Relaxed structures: I41/a AgTcO4(001) on Fd-3m Si(100)

1 cell of AgTcO4(001) on 2 of Si(100), with [010] along [001]; the film is strained by +3.9% and +3.9% in the plane and −4.1% along its normal. The learned potential PET-MAD placed the film on the substrate, for up to three pairs of terminations. DFT then relaxed up to 6 Å on each side of the interface, with the rest of the substrate held and the rest of the film rigid, and the same atoms of each slab alone.

The interface (8 Ag, 4 H, 32 O, 34 Si and 8 Tc atoms), relaxed in r2SCAN+rVV10:
86
Lattice="3.8403 3.8403 0 -3.8403 3.8403 0 0 0 60.48" pbc="T T F"
H -1.918 5.5 7.611
H 1.923 5.5 7.611
H -1.926 3.691 8.761
H 1.915 3.691 8.761
Si -1.92 2.223 8.985
Si 1.92 2.223 8.985
Si -0.001 1.895 10.276
Si -0.001 5.736 10.276
Si 0 3.818 11.632
Si 0 7.658 11.632
Si -1.921 3.842 12.988
Si 1.92 3.842 12.988
Si -1.92 1.92 14.343
Si 1.92 1.92 14.343
Si 0 1.92 15.701
Si 0 5.76 15.701
Si 0 0 17.058
Si 0 3.84 17.058
Si -1.92 3.84 18.416
Si 1.92 3.84 18.416
Si -1.92 1.92 19.774
Si 1.92 1.92 19.774
Si 0 1.92 21.132
Si 0 5.76 21.132
Si 0 0 22.489
Si 0 3.84 22.489
Si -1.92 3.84 23.847
Si 1.92 3.84 23.847
Si -1.92 1.92 25.205
Si 1.92 1.92 25.205
Si -0.014 1.91 26.554
Si 0.011 5.76 26.572
Si -3.778 3.849 27.933
Si -0.077 3.823 27.911
Si 1.9 3.754 29.097
Si -1.916 3.869 29.441
Si 1.662 5.592 30.461
Si -1.538 5.938 30.733
O 0.084 5.74 30.867
O 2.42 5.244 31.846
Ag -1.886 3.853 32.475
Tc 2.182 3.484 32.841
O 0.505 3.479 33.18
O 3.74 3.906 33.596
O -1.363 5.547 34.138
O 1.542 5.931 34.411
Ag 0.002 1.78 35.221
Tc 0.05 5.671 35.221
O 0.247 4.194 36.087
O -0.313 6.947 36.317
O -1.523 2.315 37.046
O -2.336 5.05 37.047
Tc -1.931 3.682 38.015
Ag 1.911 3.685 38.011
O -0.565 4.088 38.984
O 0.541 7.114 38.982
O 1.359 2.171 39.79
O 2.463 5.195 39.791
Tc -0.009 1.763 40.757
Ag -0.006 5.603 40.76
O 0.395 0.396 41.727
O -0.415 3.129 41.727
O 1.504 5.05 42.535
O -1.523 6.155 42.534
Ag -1.929 3.685 43.499
Tc 1.909 3.682 43.502
O 0.541 3.274 44.469
O 3.275 4.088 44.472
O -1.377 5.195 45.279
O 1.359 6.011 45.278
Ag -0.006 1.763 46.247
Tc -0.008 5.604 46.245
O 0.395 4.236 47.214
O -0.415 6.97 47.215
O -1.575 2.306 48.046
O -2.286 5.062 48.058
Tc -1.929 3.68 49.026
Ag 1.909 3.678 49.09
O -3.332 3.338 49.975
O -0.522 4.01 49.975
O -1.445 1.454 50.918
O 1.431 2.046 50.928
Ag -0.007 5.594 51.676
Tc -0.01 1.749 51.864
O 0.235 0.359 52.819
O -0.261 3.137 52.822

The strained slab of I41/a AgTcO4(001) alone (8 Ag, 32 O and 8 Tc atoms), relaxed in r2SCAN+rVV10:
48
Lattice="3.8403 3.8403 0 -3.8403 3.8403 0 0 0 34.56" pbc="T T F"
O 1.418 4.627 6.519
O -1.863 5.752 6.782
Tc 1.726 3.388 7.625
Ag -2.093 3.65 7.861
O 3.168 3.825 8.502
O 0.306 3.189 8.624
O 1.275 5.838 9.424
O -1.516 5.174 9.578
Ag -0.123 1.626 10.416
Tc -0.079 5.537 10.462
O -0.399 6.947 11.411
O 0.319 4.192 11.458
O -1.569 2.259 12.263
O -2.382 4.994 12.264
Tc -1.978 3.626 13.232
Ag 1.864 3.63 13.228
O -0.611 4.032 14.201
O 0.494 7.059 14.198
O 1.313 2.115 15.007
O 2.417 5.139 15.008
Tc -0.055 1.708 15.974
Ag -0.052 5.548 15.976
O -0.461 3.074 16.944
O -3.492 4.181 16.944
O 1.458 4.994 17.751
O -1.569 6.1 17.751
Ag -1.976 3.63 18.715
Tc 1.863 3.626 18.719
O 0.494 3.219 19.686
O 3.229 4.032 19.689
O -1.424 5.139 20.495
O 1.313 5.956 20.494
Ag -0.052 1.708 21.464
Tc -0.055 5.548 21.461
O 0.348 4.181 22.431
O -0.461 6.914 22.432
O -1.622 2.251 23.263
O -2.332 5.006 23.274
Tc -1.976 3.624 24.243
Ag 1.862 3.622 24.306
O -0.569 3.954 25.191
O 0.462 7.123 25.192
O 1.385 1.991 26.145
O 2.349 5.239 26.135
Ag -0.054 5.539 26.893
Tc -0.057 1.694 27.081
O 0.189 0.303 28.036
O -0.307 3.082 28.039
